Relaxed surfaces of Ti2AlN (P63/mmc)

Miller indices refer to the conventional cell with roughly a = 3.0 Å, c = 13.6 Å. A slab's termination, or an adsorbate's site, needn't be the most stable one. Unless it was free, the lattice is the bulk crystal's, which may come from another functional.

A (0001) slab with Al beyond the crystal's formula (Al3N2Ti4), relaxed in r2SCAN:
9
Lattice="2.9763 0 0 -1.4882 2.5776 0 0 0 28.322" pbc="T T F"
Al 1.488 0.859 7.364
Ti 0 1.718 9.585
N 0 0 10.766
Ti 1.488 0.859 11.927
Al 0 1.718 14.161
Ti 1.488 0.859 16.395
N 0 0 17.556
Ti 0 1.718 18.736
Al 1.488 0.859 20.958

A (0001) slab with NTi2 beyond the crystal's formula (Al2N3Ti6), relaxed in r2SCAN:
11
Lattice="2.9763 0 0 -1.4882 2.5776 0 0 0 30.6529" pbc="T T F"
Ti 0 1.718 7.381
N 0 0 8.512
Ti 1.488 0.859 9.675
Al 0 1.718 11.923
Ti 1.488 0.859 14.157
N 0 0 15.326
Ti 0 1.718 16.496
Al 1.488 0.859 18.729
Ti 0 1.718 20.978
N 0 0 22.141
Ti 1.488 0.859 23.272
